Relaxed structures: Pnma SrNbO3(100) on F-43m AlAs(110)

1 cell of SrNbO3(100) on 2 of AlAs(110), with [001] along [001]; the film is strained by −0.3% and −0.5% in the plane and +0.4% along its normal. The learned potential PET-MAD placed the film on the substrate, for up to three pairs of terminations. DFT then relaxed up to 6 Å on each side of the interface, with the rest of the substrate held and the rest of the film rigid, and the same atoms of each slab alone.

The interface (18 Al, 18 As, 10 Nb, 30 O and 10 Sr atoms), relaxed in r2SCAN+rVV10:
86
Lattice="0 5.6672 0 -8.0146 0 0 0 0 44.8" pbc="T T F"
As -6.015 4.08 6.819
As -2.008 4.08 6.819
Al -4.011 5.238 7.498
Al -0.003 5.238 7.498
Al -6.01 2.849 8.941
Al -2.003 2.849 8.941
As -4.008 1.425 9.054
As -0.001 1.425 9.054
As -6.01 4.222 11.018
As -2.003 4.222 11.018
Al -8.013 5.653 11.057
Al -4.006 5.653 11.057
As -4.007 1.417 13.04
As 0 1.417 13.04
Al -6.011 2.834 13.04
Al -2.004 2.834 13.04
Al -4.007 0 15.044
Al 0 0 15.044
As -6.011 4.25 15.044
As -2.004 4.25 15.044
As -4.007 1.417 17.047
As 0 1.417 17.047
Al -6.011 2.834 17.047
Al -2.004 2.834 17.047
Al -4.007 5.666 19.038
Al -0.004 5.666 19.04
As -2.006 4.249 19.058
As -6.013 4.254 19.051
As -4.026 1.441 21.018
As -0.023 1.443 21.019
Al -6.027 2.85 21.065
Al -2.021 2.857 21.083
Al -7.879 5.663 22.958
Al -3.902 5.659 22.959
As -6.017 4.137 23.131
As -2.01 4.155 23.156
O -7.6 0.952 24.455
O -3.682 0.963 24.453
Nb -7.388 2.562 25.605
Nb -3.399 2.563 25.603
O -1.429 2.514 25.804
O -5.431 2.704 25.841
Sr -5.497 5.494 25.814
Sr -1.489 5.561 25.794
O -7.547 4.176 26.832
O -3.361 4.169 26.847
O -7.374 1.36 27.192
O -3.5 1.353 27.186
Sr -1.421 2.62 28.396
O -5.447 5.265 28.436
Sr -5.423 2.611 28.495
Nb -7.445 5.444 28.457
Nb -3.45 5.443 28.457
O -1.438 5.572 28.491
O -7.574 3.881 29.746
O -3.317 3.882 29.748
O -7.291 1.054 29.996
O -3.591 1.06 29.989
Sr -1.429 5.425 31.227
O -1.433 2.389 31.309
Nb -7.445 2.599 31.295
Nb -3.437 2.597 31.294
O -5.442 2.803 31.279
Sr -5.441 5.439 31.36
O -7.595 4.141 32.595
O -3.282 4.133 32.6
O -7.301 1.309 32.845
O -3.587 1.306 32.841
Sr -1.436 2.581 34.028
O -5.441 5.239 34.115
Sr -5.444 2.568 34.248
Nb -7.44 5.43 34.16
Nb -3.442 5.431 34.159
O -1.434 5.628 34.183
O -7.581 3.75 35.286
O -3.297 3.754 35.289
O -7.313 0.986 35.761
O -3.574 0.989 35.762
O -5.44 2.728 36.922
Sr -1.44 5.53 36.93
O -1.436 2.385 37.024
Nb -7.468 2.78 37.004
Nb -3.424 2.784 37.003
Sr -5.45 5.548 37.195
O -7.516 4.319 38.005
O -3.372 4.324 38.007

The strained slab of Pnma SrNbO3(100) alone (10 Nb, 30 O and 10 Sr atoms), relaxed in r2SCAN+rVV10:
50
Lattice="0 5.6672 0 -8.0146 0 0 0 0 26.88" pbc="T T F"
O -7.425 0.924 6.78
O -3.487 0.923 6.779
Sr -1.447 5.41 7.678
Nb -7.446 2.482 7.767
Nb -3.464 2.481 7.767
O -1.449 2.65 7.782
O -5.456 2.816 7.775
Sr -5.457 5.392 7.792
O -7.556 4.252 8.98
O -3.356 4.253 8.979
O -7.374 1.511 9.464
O -3.541 1.511 9.462
Sr -1.45 2.686 10.532
O -5.457 5.321 10.523
Nb -7.457 5.498 10.579
Nb -3.456 5.498 10.579
O -1.449 5.644 10.591
Sr -5.457 2.677 10.696
O -7.585 3.938 11.892
O -3.329 3.941 11.894
O -7.307 1.095 12.148
O -3.606 1.102 12.141
Nb -7.46 2.64 13.447
Nb -3.452 2.638 13.446
O -5.458 2.845 13.43
Sr -1.444 5.467 13.379
O -1.449 2.43 13.46
Sr -5.456 5.481 13.512
O -7.611 4.183 14.747
O -3.297 4.174 14.752
O -3.602 1.347 14.992
O -7.316 1.35 14.997
Sr -1.451 2.622 16.179
O -1.45 0.002 16.335
O -5.457 5.28 16.267
Nb -7.455 5.472 16.312
Nb -3.457 5.473 16.31
Sr -5.459 2.61 16.399
O -7.597 3.791 17.438
O -3.312 3.795 17.441
O -7.328 1.028 17.913
O -3.589 1.03 17.913
O -5.455 2.769 19.073
Sr -1.455 5.571 19.081
O -1.451 2.426 19.175
Nb -7.483 2.821 19.156
Nb -3.439 2.825 19.154
Sr -5.465 5.589 19.346
O -7.531 4.361 20.157
O -3.387 4.365 20.159

The interface (18 Al, 18 As, 10 Nb, 30 O and 10 Sr atoms), relaxed in r2SCAN+rVV10:
86
Lattice="0 5.6672 0 -8.0146 0 0 0 0 46.08" pbc="T T F"
As -6.015 4.08 6.996
As -2.008 4.08 6.996
Al -4.011 5.238 7.676
Al -0.003 5.238 7.676
Al -6.01 2.849 9.118
Al -2.003 2.849 9.118
As -4.008 1.425 9.232
As -0.001 1.425 9.232
As -6.01 4.222 11.195
As -2.003 4.222 11.195
Al -8.013 5.653 11.235
Al -4.006 5.653 11.235
As -4.007 1.417 13.217
As 0 1.417 13.217
Al -6.011 2.834 13.217
Al -2.004 2.834 13.217
Al -4.007 0 15.221
Al 0 0 15.221
As -6.011 4.25 15.221
As -2.004 4.25 15.221
As -4.007 1.417 17.225
As 0 1.417 17.225
Al -6.011 2.834 17.225
Al -2.004 2.834 17.225
Al -0.001 0.018 19.249
As -1.991 4.25 19.228
As -6.025 4.25 19.228
Al -4.008 5.645 19.198
As -4.009 1.426 21.155
Al -6.009 2.828 21.223
Al -2.009 2.829 21.224
As -0.002 1.413 21.296
Al -4.011 0.033 23.136
Al -0.005 5.544 23.227
As -5.979 4.104 23.292
As -2.045 4.104 23.293
O -0.003 0.434 24.937
Nb -5.714 0.072 25.443
Nb -2.316 0.072 25.444
Sr -0.007 2.902 25.475
O -4.014 5.114 26.181
O -5.936 1.549 26.642
O -2.091 1.55 26.639
O -6.399 4.416 26.788
O -1.628 4.417 26.789
Nb -6.006 2.961 28.136
Nb -2.022 2.961 28.137
Sr -0.007 0.123 28.229
O -0.007 2.709 28.206
O -4.014 3.089 28.253
Sr -4.014 0.168 28.401
O -5.888 1.478 29.516
O -2.14 1.475 29.514
O -6.128 4.306 29.654
O -1.899 4.303 29.656
Sr -4.018 2.953 30.949
Nb -6.017 0.128 31.015
Nb -2.01 0.128 31.015
O -0.006 0.338 30.99
O -4.015 5.59 31.04
Sr -0.005 2.967 31.083
O -5.875 1.667 32.319
O -2.16 1.669 32.315
O -6.17 4.5 32.56
O -1.856 4.506 32.566
O -0.009 2.732 33.701
Sr -4.016 0.168 33.794
Sr -0.008 0.116 33.944
Nb -6.047 2.964 33.865
Nb -1.981 2.964 33.864
O -4.015 3.172 33.955
O -5.935 1.344 35.076
O -2.093 1.34 35.072
O -6.342 4.211 35.412
O -1.691 4.207 35.415
O -4.017 5.571 36.418
Nb -6.046 0.138 36.732
Nb -1.996 0.137 36.729
O -0.011 0.411 36.735
Sr -4.022 3.029 36.674
Sr -0.017 3.05 37.272
O -5.663 1.584 37.9
O -2.372 1.587 37.896
O -5.859 4.502 38.108
O -2.172 4.502 38.107
Sr -4.016 0.168 39.1

The strained slab of Pnma SrNbO3(100) alone (10 Nb, 30 O and 10 Sr atoms), relaxed in r2SCAN+rVV10:
50
Lattice="0 5.6672 0 -8.0146 0 0 0 0 26.88" pbc="T T F"
Sr -0.011 3.797 6.644
O -0.011 0.729 6.872
O -4.019 0.611 7.059
Nb -5.964 0.829 7.119
Nb -2.073 0.828 7.121
O -5.97 2.703 7.077
O -2.066 2.702 7.078
O -6.168 4.904 8.263
O -1.868 4.904 8.265
O -0.011 2.912 9.148
Nb -5.996 2.956 9.136
Nb -2.04 2.955 9.137
O -4.018 3.066 9.301
Sr -4.018 0.005 9.525
Sr -0.011 0.208 9.59
O -5.925 1.47 10.621
O -2.111 1.468 10.62
O -6.112 4.194 10.905
O -1.924 4.192 10.909
Nb -6.021 0.132 12.143
Nb -2.014 0.131 12.143
O -0.011 0.342 12.118
Sr -4.022 2.957 12.077
Sr -0.009 2.97 12.211
O -4.019 5.593 12.168
O -5.88 1.671 13.446
O -2.164 1.673 13.443
O -6.174 4.504 13.688
O -1.86 4.51 13.694
O -0.013 2.736 14.829
Sr -4.021 0.172 14.922
Nb -6.052 2.967 14.993
Nb -1.985 2.967 14.992
Sr -0.012 0.12 15.072
O -4.019 3.175 15.083
O -5.939 1.348 16.204
O -2.097 1.343 16.2
O -6.346 4.214 16.54
O -1.695 4.21 16.543
O -4.021 5.575 17.546
Sr -4.026 3.033 17.802
Nb -6.051 0.141 17.86
Nb -2.001 0.14 17.857
O -0.015 0.414 17.863
Sr -0.021 3.053 18.4
O -5.667 1.587 19.028
O -2.376 1.59 19.024
O -5.863 4.505 19.236
O -2.176 4.506 19.235
Sr -4.02 0.171 20.228

The interface (18 Al, 18 As, 10 Nb, 30 O and 10 Sr atoms), relaxed in r2SCAN+rVV10:
86
Lattice="0 5.6672 0 -8.0146 0 0 0 0 44.8" pbc="T T F"
As -6.015 4.08 6.501
As -2.008 4.08 6.501
Al -4.011 5.238 7.18
Al -0.003 5.238 7.18
Al -6.01 2.849 8.623
Al -2.003 2.849 8.623
As -4.008 1.425 8.736
As -0.001 1.425 8.736
As -6.01 4.222 10.699
As -2.003 4.222 10.699
Al -8.013 5.653 10.739
Al -4.006 5.653 10.739
As -4.007 1.417 12.722
As 0 1.417 12.722
Al -6.011 2.834 12.722
Al -2.004 2.834 12.722
Al -4.007 0 14.726
Al 0 0 14.726
As -6.011 4.25 14.726
As -2.004 4.25 14.726
As -4.007 1.417 16.729
As 0 1.417 16.729
Al -6.011 2.834 16.729
Al -2.004 2.834 16.729
As -2.004 4.252 18.727
Al -8.013 5.657 18.72
Al -4.011 5.656 18.72
As -6.012 4.228 18.77
As -3.984 1.424 20.733
As -0.027 1.424 20.732
Al -6.012 2.821 20.816
Al -2.006 2.929 20.788
Al -7.97 5.038 22.003
Al -4.055 5.035 21.999
As -6.013 4.034 22.962
As -2.005 4.177 22.962
Sr -2.014 1.432 24.52
O -3.841 0.064 25.774
O -0.186 0.063 25.775
O -3.709 2.843 25.97
O -0.319 2.842 25.967
Sr -6.019 4.213 26.118
Sr -2.013 4.309 27.048
Nb -8.011 1.386 27.07
Nb -4.031 1.385 27.071
O -6.021 1.599 27.103
O -2.014 1.191 27.445
O -7.768 5.441 28.489
O -4.276 5.437 28.486
O -3.959 2.535 28.827
O -0.07 2.54 28.823
Sr -6.023 1.325 29.868
Nb -7.992 4.173 29.931
Nb -4.051 4.171 29.93
O -2.015 4.36 29.874
Sr -2.013 1.353 30.008
O -6.021 3.939 30.148
O -7.882 0.04 31.282
O -4.167 0.042 31.279
O -3.862 2.879 31.53
O -0.162 2.873 31.523
O -2.014 1.13 32.812
Nb -4.016 1.334 32.829
Nb -0.008 1.336 32.828
O -6.019 1.544 32.843
Sr -6.015 4.175 32.761
Sr -2.012 4.161 32.894
O -7.912 5.409 34.067
O -4.125 5.404 34.063
O -0.107 2.67 34.349
O -3.919 2.667 34.35
Sr -2.013 1.228 35.431
Sr -6.022 1.409 35.369
O -2.012 4.314 35.641
O -6.019 4.112 35.822
Nb -3.992 4.167 35.841
Nb -0.031 4.168 35.84
O -7.873 0.453 36.695
O -4.168 0.453 36.692
Nb -3.957 2.067 37.831
Nb -0.082 2.063 37.833
O -3.946 3.937 37.934
O -0.069 3.934 37.932
O -2.014 1.746 37.954
O -6.016 1.93 38.112
Sr -6.019 5.028 38.32

The strained slab of Pnma SrNbO3(100) alone (10 Nb, 30 O and 10 Sr atoms), relaxed in r2SCAN+rVV10:
50
Lattice="0 5.6672 0 -8.0146 0 0 0 0 26.88" pbc="T T F"
Sr -2.018 1.445 6.617
O -3.834 0.076 7.655
O -0.201 0.074 7.656
O -3.677 2.844 7.865
O -0.359 2.843 7.862
Sr -6.024 4.272 8.466
Nb -8.009 1.379 9.007
Nb -4.04 1.379 9.008
O -6.025 1.627 8.997
Sr -2.016 4.287 9.06
O -2.018 1.18 9.348
O -7.727 5.442 10.349
O -4.323 5.439 10.348
O -3.961 2.566 10.707
O -0.074 2.571 10.702
Sr -6.026 1.347 11.798
O -2.017 4.403 11.78
Sr -2.016 1.383 11.938
Nb -7.996 4.192 11.871
Nb -4.053 4.191 11.871
O -6.024 3.965 12.046
O -7.885 0.066 13.19
O -4.169 0.068 13.187
O -3.865 2.905 13.438
O -0.164 2.899 13.431
O -2.016 1.156 14.72
Nb -4.018 1.36 14.737
Nb -0.01 1.362 14.736
Sr -6.017 4.201 14.669
O -6.021 1.57 14.751
Sr -2.014 4.187 14.802
O -7.915 5.434 15.975
O -4.127 5.43 15.971
O -3.921 2.693 16.259
O -0.11 2.696 16.257
Sr -2.015 1.254 17.339
Sr -6.024 1.435 17.277
O -2.014 4.34 17.549
O -6.022 4.138 17.73
Nb -3.994 4.193 17.75
Nb -0.033 4.193 17.749
O -7.875 0.479 18.603
O -4.17 0.479 18.6
Nb -3.959 2.092 19.739
Nb -0.084 2.088 19.741
O -3.948 3.963 19.842
O -0.072 3.96 19.84
O -2.016 1.772 19.863
O -6.018 1.956 20.021
Sr -6.021 5.054 20.228
